Relaxed point defects in Cd2ZnSe2S (Cmc21)

Each is one defect in a periodic cell, named by the atoms that it adds and removes. Nearby atoms may have rearranged, and its site needn't be the most stable one. Unless it was free, the lattice is the bulk crystal's, which may come from another functional.

Na in place of one Cd atom (Cd15NaS8Se16Zn8, charge +1), relaxed in r2SCAN+rVV10:
48
Lattice="0 -7.166 6.7077 0 -7.166 -6.7077 12.5045 0 0" pbc="T T T"
Se 2.658 -7.729 -5.956
Zn 12.409 -4.619 -3.453
Zn 6.358 -8.288 -3.438
Cd 10.578 -8.437 -3.263
Cd 2.096 -8.301 -3.339
Cd 4.176 -5.025 -3.253
Cd 8.194 -4.842 -3.341
Se 4.37 -9.526 -2.659
Se 8.274 -9.521 -2.611
Se 10.5 -5.884 -2.639
S 0.129 -9.698 -2.485
Se 1.815 -5.845 -2.477
S 6.26 -6.206 -2.418
Na 1.49 -12.632 -0.448
Zn 12.102 -2.664 -0.282
Zn 6.193 -13.472 -0.075
Zn 12.427 -9.671 -0.144
Cd 4.264 -9.065 -0.132
Zn 6.299 -6.07 -0.099
Cd 10.287 -12.955 0.02
Cd 8.252 -9.481 0.009
Cd 10.488 -5.869 -0.019
Cd 4.504 -2.375 -0.034
Cd 8.46 -2.366 -0.035
Cd 1.967 -5.969 0.186
Se 7.929 -11.991 0.742
Se 10.542 -8.367 0.669
Se 4.322 -4.87 0.695
Se 3.96 -12.848 0.825
Se 1.922 -8.57 0.754
Se 8.207 -4.851 0.757
Se 10.666 -1.145 0.787
S 12.482 -4.534 0.882
S 6.494 -1.168 0.947
S 12.156 -11.63 0.999
S 6.29 -8.162 0.952
Zn 12.47 -4.608 3.213
Cd 10.557 -8.355 3.288
Zn 6.287 -8.283 3.289
Cd 2.108 -8.476 3.422
Cd 4.311 -4.916 3.351
Cd 8.225 -4.89 3.392
Se 1.952 -5.918 3.684
Se 4.38 -9.621 4.016
Se 8.281 -9.466 4.048
Se 10.571 -5.853 4.103
S 0.018 -9.673 4.238
S 6.25 -6.21 4.31

Na in place of one Cd atom (Cd31NaS16Se32Zn16, charge -1), relaxed in r2SCAN+rVV10:
96
Lattice="0 -14.3319 0 -12.5045 -7.166 0 0 -7.166 -13.4154" pbc="T T T"
Cd -8.22 -23.855 -13.402
Cd -4.264 -23.824 -13.407
Cd -10.51 -20.247 -13.405
Cd -1.966 -20.241 -13.405
Cd -8.255 -16.667 -13.403
Cd -4.273 -16.672 -13.41
Na -10.563 -27.375 -13.347
Se -10.556 -22.793 -12.713
Se -8.188 -19.223 -12.704
Se -4.312 -19.216 -12.714
Se -10.558 -15.684 -12.714
Se -1.971 -15.598 -12.711
Se -8.13 -12.028 -12.711
Se -4.273 -12.034 -12.707
Se -1.932 -8.467 -12.718
S -6.241 -22.521 -12.505
S -0.117 -18.874 -12.455
S -6.249 -15.363 -12.512
S -0.002 -11.813 -12.496
Zn -6.259 -22.559 -10.174
Zn -12.502 -18.974 -10.166
Zn -0.036 -18.947 -10.174
Zn -6.254 -15.389 -10.18
Cd -10.521 -22.747 -10.073
Cd -8.245 -19.16 -10.063
Cd -4.262 -19.173 -10.076
Cd -10.523 -15.587 -10.113
Cd -1.987 -15.583 -10.072
Cd -8.232 -12.002 -10.11
Cd -4.277 -12.004 -10.069
Cd -1.982 -8.417 -10.079
Se -4.305 -16.628 -9.355
Se -10.569 -13.031 -9.371
Se -4.306 -9.457 -9.354
Se -8.203 -23.788 -9.345
Se -10.558 -20.206 -9.333
Se -1.96 -20.216 -9.327
Se -8.199 -16.617 -9.344
Se -1.954 -13.039 -9.348
S -6.253 -20.465 -9.16
S -0.003 -9.714 -9.156
S -0.005 -16.865 -9.138
S -6.253 -13.304 -9.148
Zn -6.253 -20.438 -6.827
Zn 0.001 -16.852 -6.812
Zn -6.254 -13.274 -6.819
Zn -0.001 -9.685 -6.828
Cd -10.514 -20.247 -6.676
Cd -8.241 -16.663 -6.706
Cd -4.266 -16.661 -6.711
Cd -10.518 -13.08 -6.739
Cd -1.991 -13.081 -6.709
Cd -8.243 -9.498 -6.708
Cd -4.268 -9.495 -6.711
Cd -1.989 -5.914 -6.693
Se -10.558 -22.799 -5.993
Se -8.187 -19.202 -6.002
Se -4.309 -19.203 -5.995
Se -10.561 -15.619 -5.993
Se -1.95 -15.624 -5.986
Se -8.202 -12.045 -5.998
Se -4.31 -12.039 -5.994
Se -1.949 -8.461 -5.992
S -6.251 -15.363 -5.801
S -12.5 -11.782 -5.804
S -0.014 -11.771 -5.823
S -6.253 -8.196 -5.803
Zn -12.476 -18.985 -3.481
Zn -6.257 -15.397 -3.464
Zn -12.498 -11.808 -3.469
Zn -6.257 -8.226 -3.462
Cd -8.24 -12.002 -3.353
Cd -8.272 -19.191 -3.338
Cd -10.521 -15.598 -3.343
Cd -1.975 -15.583 -3.336
Cd -4.258 -12.01 -3.346
Cd -10.521 -8.38 -3.333
Cd -1.984 -8.428 -3.345
Cd -4.274 -4.836 -3.349
Se -10.572 -20.197 -2.665
Se -1.945 -5.875 -2.662
Se -8.196 -16.627 -2.647
Se -4.305 -16.622 -2.643
Se -10.558 -13.047 -2.642
Se -1.94 -13.038 -2.646
Se -8.198 -9.465 -2.648
Se -4.308 -9.463 -2.646
S -6.252 -13.305 -2.45
S -12.5 -9.729 -2.444
S -0.006 -9.725 -2.443
S -6.247 -6.137 -2.446
Zn -6.251 -13.277 -0.112
Zn -12.469 -9.72 -0.097
Zn -0.028 -9.69 -0.097
Zn -6.237 -6.088 -0.1
Cd -1.979 -5.906 -0.012

One interstitial Ag atom (AgCd16S8Se16Zn8), relaxed in r2SCAN+rVV10 with the lattice free:
49
Lattice="0.0172 -7.1909 -6.7339 -0.0308 14.3995 -0.0189 12.5728 -0.0268 -0.0033" pbc="T T T"
Cd 10.613 1.169 -6.734
Cd 8.142 4.876 -6.742
Se 8.274 -4.914 -6.077
Se 10.621 -1.357 -6.062
Se 1.972 -1.285 -6.079
Se 4.352 2.316 -6.063
Se 10.591 5.849 -6.082
Se 4.351 -4.879 -6.044
Se 8.254 2.283 -6.034
Se 1.951 5.928 -6.046
S 0.032 -4.64 -5.869
S 6.273 -1.03 -5.887
S 0.047 2.545 -5.839
S 6.222 6.193 -5.848
Zn 6.208 -1.024 -3.556
Zn 0.039 9.716 -3.557
Zn 0.033 2.513 -3.496
Zn 6.273 6.131 -3.497
Cd 8.262 9.523 -3.459
Cd 2.062 -1.232 -3.439
Cd 10.586 -1.244 -3.423
Cd 8.278 2.31 -3.377
Cd 4.294 2.363 -3.413
Cd 10.566 5.83 -3.422
Cd 1.977 5.941 -3.392
Cd 4.291 9.528 -3.416
Se 4.339 -2.324 -2.676
Se 8.183 -2.279 -2.728
Se 1.989 1.291 -2.679
Se 10.624 1.28 -2.677
Se 4.311 4.903 -2.701
Se 8.216 4.869 -2.687
Se 10.625 8.427 -2.741
Se 1.966 8.491 -2.693
S 0.067 -2.556 -2.517
S 6.262 1.036 -2.487
S 0.006 4.613 -2.488
S 6.29 8.238 -2.502
Ag 10.28 10.852 -1.419
Zn 6.282 8.264 -0.158
Zn 6.272 1.073 -0.147
Zn 0.013 4.649 -0.15
Cd 4.27 4.848 -0.058
Zn 0.041 11.847 -0.133
Cd 10.592 1.206 -0.02
Cd 2.018 1.262 -0.037
Cd 8.244 4.835 -0.034
Cd 2.019 8.456 -0.043
Cd 4.236 12.048 -0.047

One interstitial Be atom (BeCd24S12Se24Zn12), relaxed in r2SCAN+rVV10 with the lattice free:
73
Lattice="-12.5228 0.0004 -0.0006 0.0007 0.0267 13.4334 18.7828 10.696 -20.1279" pbc="T T T"
Zn 12.525 9.604 -16.929
Cd 4.304 9.42 -16.808
Cd 8.226 9.413 -16.808
Zn 6.262 8.14 -13.509
Cd 10.507 8.367 -13.457
Cd 14.54 8.368 -13.457
Se 4.322 9.384 -12.67
Se 8.202 9.383 -12.669
S 12.523 9.654 -12.587
Zn 12.523 9.632 -10.255
Cd -1.978 5.829 -10.131
Cd 1.979 5.83 -10.132
Zn 6.261 6.069 -10.149
Cd 4.292 9.39 -10.014
Cd 8.232 9.389 -10.014
Se 10.596 8.373 -9.436
Se 14.45 8.374 -9.437
S 6.262 8.121 -9.008
Zn 0.001 4.553 -6.863
Be 6.26 8.138 -6.863
Cd 10.575 8.305 -6.803
Cd 14.47 8.305 -6.804
Cd 4.298 4.847 -6.737
Cd 8.225 4.845 -6.737
Se 4.348 9.253 -6.153
Se 8.173 9.254 -6.151
Se -1.939 5.79 -6.029
Se 1.939 5.792 -6.028
S 6.262 6.25 -5.891
S 12.523 9.63 -5.837
Zn 0.002 2.489 -3.491
Zn 6.263 6.081 -3.528
Cd -8.232 2.288 -3.382
Cd -4.289 2.288 -3.379
Cd -2.002 5.874 -3.389
Cd 2.005 5.877 -3.388
Se 4.326 4.831 -2.684
Se 8.2 4.831 -2.683
Se 10.554 8.418 -2.68
Se 14.499 8.422 -2.68
S 0.002 4.59 -2.504
S 6.265 8.099 -2.396
Zn 0.001 4.641 -0.178
Zn -6.261 1.008 -0.138
Cd -2.014 1.167 -0.073
Cd 2.017 1.169 -0.073
Cd 4.287 4.796 -0.033
Cd 8.238 4.795 -0.032
Se -8.219 2.239 0.688
Se -4.302 2.239 0.688
Se -1.958 5.84 0.66
Se 1.96 5.84 0.659
S 0.001 2.532 0.854
S 6.262 6.074 0.941
Zn 0.003 0.038 1.941
Cd -8.228 2.329 3.341
Cd -4.295 2.33 3.341
Zn -0.001 2.445 3.273
Se -2.018 1.296 4.132
Se 2.017 1.291 4.127
Se 4.306 4.863 4.054
Se 8.218 4.863 4.054
S -6.261 1 4.223
S 0.002 4.564 4.229
Zn -6.261 1.064 6.561
Cd -2.028 1.239 6.771
Cd 2.029 1.237 6.767
Se -8.177 2.326 7.415
Se -4.346 2.325 7.418
S 0.002 2.507 7.612
Se -1.954 1.269 10.736
Se 1.958 1.268 10.736
S -6.261 1 10.956

One interstitial N atom (Cd24NS12Se24Zn12, net moment 1 μB), relaxed in r2SCAN+rVV10 with the lattice free:
73
Lattice="-12.5302 0 0 0 -0.1325 13.4537 18.7952 10.5603 20.074" pbc="T T T"
Se -1.962 1.194 4.087
Se 1.983 1.194 4.087
S -6.255 0.974 4.258
Zn -6.255 0.964 6.602
Cd -2.004 1.102 6.723
Cd 2.025 1.102 6.723
Se -8.207 2.193 7.42
Se -4.302 2.193 7.42
S 0.01 2.255 7.754
Cd -8.261 2.191 10.066
Cd -4.248 2.191 10.066
Zn 0.01 2.373 10.065
Se 4.336 4.748 10.713
Se 8.215 4.748 10.713
Se -1.947 1.204 10.915
Se 1.968 1.204 10.915
S -6.255 0.939 10.988
S 0.01 4.496 10.984
Zn -6.255 0.866 13.327
Zn 0.01 4.46 13.333
Cd 4.339 4.628 13.347
Cd 8.212 4.628 13.347
Cd -1.949 1.099 13.572
Cd 1.97 1.099 13.572
Se -1.991 5.736 13.934
Se 2.012 5.736 13.934
Se -8.193 2.122 14.165
Se -4.316 2.122 14.165
S 6.276 5.962 14.301
S 0.01 2.449 14.512
Cd 2.234 5.947 16.502
Cd 10.317 5.947 16.502
Zn 6.276 5.9 16.648
Cd -8.248 2.137 16.809
Cd -4.261 2.137 16.809
Zn 0.01 2.382 16.905
Se 10.539 8.404 17.432
Se 14.542 8.404 17.432
Se 4.312 4.694 17.489
Se 8.24 4.694 17.489
S 6.276 8.011 17.639
S 0.01 5.475 17.665
N 0.01 3.89 18.166
Zn 6.276 8.015 19.984
Zn 0.01 4.144 20.132
Cd 1.977 8.097 20.065
Cd 10.574 8.097 20.065
Cd 4.254 4.612 20.154
Cd 8.297 4.612 20.154
Se -1.892 5.574 20.847
Se 1.913 5.574 20.847
Se 4.299 9.211 20.789
Se 8.252 9.211 20.789
S 6.276 5.906 20.993
S 12.541 9.461 20.953
Zn 6.276 5.849 23.329
Zn 12.541 9.448 23.29
Cd 4.294 9.214 23.429
Cd 8.257 9.214 23.429
Cd -1.974 5.639 23.49
Cd 1.995 5.639 23.49
Se 10.596 8.207 24.124
Se 14.485 8.207 24.124
S 6.276 7.932 24.37
Zn 6.276 7.92 26.711
Cd 10.549 8.174 26.756
Cd 14.532 8.174 26.756
Se 4.323 9.137 27.549
Se 8.228 9.137 27.549
S 12.541 9.428 27.701
Zn 12.541 9.409 30.044
Cd 4.346 9.265 30.194
Cd 8.205 9.265 30.194

One interstitial Fe atom (Cd24FeS12Se24Zn12, net moment 2.2 μB), relaxed in r2SCAN+rVV10 with the lattice free:
73
Lattice="-12.5097 0 0 0 -0.0247 13.4749 18.7645 10.7367 20.1926" pbc="T T T"
Se -1.953 1.281 4.084
Se 1.953 1.281 4.084
S -6.255 0.995 4.291
Zn -6.255 1.012 6.628
Cd -1.963 1.207 6.728
Cd 1.963 1.207 6.728
Se -8.22 2.21 7.466
Se -4.29 2.21 7.466
S 0 2.529 7.65
Zn 0 2.492 9.993
Cd -8.249 2.254 10.112
Cd -4.26 2.254 10.112
Se -1.933 1.235 10.824
Se 1.934 1.235 10.824
Se 4.274 4.807 10.815
Se 8.236 4.807 10.815
S -6.255 0.982 11.03
S 0 4.585 11.022
Zn -6.255 1.009 13.372
Zn 0 4.632 13.366
Cd -1.993 1.268 13.468
Cd 1.993 1.268 13.468
Cd 4.223 4.777 13.459
Cd 8.287 4.777 13.459
Se -8.191 2.258 14.212
Se -4.319 2.258 14.212
Se -1.944 5.86 14.206
Se 1.945 5.86 14.206
S 6.255 6.11 14.217
S 0 2.54 14.389
Zn 6.255 6.087 16.482
Zn 0 2.488 16.73
Cd -8.224 2.296 16.866
Cd -4.285 2.296 16.866
Cd -2 5.883 16.86
Cd 2.001 5.883 16.86
Se 4.366 4.865 17.517
Se 8.144 4.865 17.517
Se 10.565 8.425 17.557
Se 14.455 8.425 17.557
S 6.255 8.11 17.719
S 0 4.583 17.751
Fe 6.255 5.927 19.13
Zn 0 4.59 20.09
Zn 6.255 8.301 20.136
Cd 10.516 8.381 20.201
Cd 14.504 8.381 20.201
Cd 4.23 4.724 20.311
Cd 8.28 4.724 20.311
Se -1.934 5.837 20.92
Se 1.934 5.837 20.92
Se 4.286 9.492 20.9
Se 8.225 9.492 20.9
S 12.51 9.675 21.113
S 6.255 6.222 21.286
Cd 4.259 9.473 23.545
Cd 8.251 9.473 23.545
Zn 12.51 9.64 23.453
Cd -1.972 5.869 23.567
Cd 1.972 5.869 23.567
Zn 6.255 6.027 23.632
Se 10.556 8.41 24.283
Se 14.463 8.41 24.283
S 6.255 8.189 24.467
Zn 6.255 8.233 26.793
Cd 10.519 8.369 26.931
Cd 14.501 8.369 26.931
Se 4.305 9.413 27.66
Se 8.205 9.413 27.66
S 12.51 9.657 27.849
Zn 12.51 9.629 30.19
Cd 4.267 9.422 30.31
Cd 8.243 9.422 30.31

One interstitial O atom (Cd24OS12Se24Zn12), relaxed in r2SCAN+rVV10 with the lattice free:
73
Lattice="-12.5549 -0.0245 0.0419 -0.0451 -0.0345 13.3923 18.7858 10.7645 19.9979" pbc="T T T"
Se 1.828 1.217 4.103
Se -2.023 1.276 4.054
S -6.291 0.991 4.29
Zn -6.298 1.062 6.631
Cd -2.004 1.23 6.699
Cd 2.01 1.337 6.745
Se -4.324 2.278 7.414
Se -8.217 2.355 7.46
S -0.039 2.56 7.613
Zn -0.036 2.512 9.952
Cd -4.3 2.26 10.06
Cd -8.275 2.411 10.126
Se 8.248 4.86 10.617
Se 1.957 1.328 10.745
Se -1.97 1.238 10.759
S -0.007 4.612 10.949
S -6.315 1.01 10.976
Se 4.342 4.9 10.985
Cd 8.383 4.802 13.232
Zn -6.306 1.039 13.314
Zn -0.004 4.64 13.285
Cd -2.027 1.219 13.403
Cd 1.975 1.299 13.385
Cd 4.398 4.956 13.847
Se -4.346 2.279 14.104
Se -1.938 5.887 14.114
Se 1.925 5.897 14.099
S 6.551 6.281 14.105
Se -8.25 2.278 14.158
S -0.044 2.54 14.298
O 4.737 5.378 16.197
Zn 6.438 6.26 16.419
Zn -0.111 2.473 16.631
Cd -4.386 2.297 16.744
Cd 1.628 5.949 16.703
Cd -8.425 2.021 16.761
Cd -2.187 5.87 16.751
Se 10.562 8.455 17.376
Se 14.471 8.474 17.403
Se 3.795 4.586 17.497
Se 8.09 4.841 17.481
S 6.272 8.227 17.617
S -0.222 4.551 17.675
Zn -0.078 4.623 20.006
Zn 6.26 8.253 19.958
Cd 10.526 8.459 20.016
Cd 8.24 4.828 20.133
Cd 4.29 4.905 20.124
Cd 14.499 8.401 20.054
Se 4.274 9.447 20.745
Se 8.211 9.513 20.723
Se 1.907 5.833 20.82
Se -2.002 5.899 20.801
S 12.522 9.736 20.934
S 6.254 6.165 21.002
Zn 12.51 9.655 23.274
Cd -2.023 5.891 23.441
Zn 6.166 6.051 23.365
Cd 8.216 9.444 23.356
Cd 4.195 9.479 23.387
Cd 2.014 5.816 23.486
Se 14.456 8.418 24.073
Se 10.542 8.454 24.111
S 6.211 8.205 24.245
Zn 6.286 8.326 26.556
Cd 14.489 8.425 26.716
Cd 10.492 8.426 26.761
Se 4.277 9.425 27.445
Se 8.207 9.54 27.462
S 12.5 9.726 27.631
Zn 12.473 9.677 29.968
Cd 4.209 9.42 30.085
Cd 8.203 9.523 30.11
